Relaxed crystal structures

Na3PO4 (Cmcm), relaxed in r2SCAN+rVV10:
{"group": "Cmcm", "cell": {"a": 8.259, "b": 7.855, "c": 6.802}, "sites": [["P", "4c", 0, 0.1867, 0.25], ["Na", "4c", 0, 0.8184, 0.25], ["Na", "8e", 0.3086, 0, 0], ["O", "8g", 0.1516, 0.0708, 0.25], ["O", "8f", 0, 0.2993, 0.0631]]}

LiPO3 (Pna21), relaxed in r2SCAN+rVV10:
{"group": "Pna2_1", "cell": {"a": 4.894, "b": 6.204, "c": 8.878}, "sites": [["Li", "4a", 0.5252, 0.2352, 0], ["P", "4a", 0.2859, 0.3834, 0.3037], ["O", "4a", 0.2841, 0.3814, 0.1361], ["O", "4a", 0.5704, 0.2921, 0.3659], ["O", "4a", 0.2365, 0.5888, 0.3851]]}
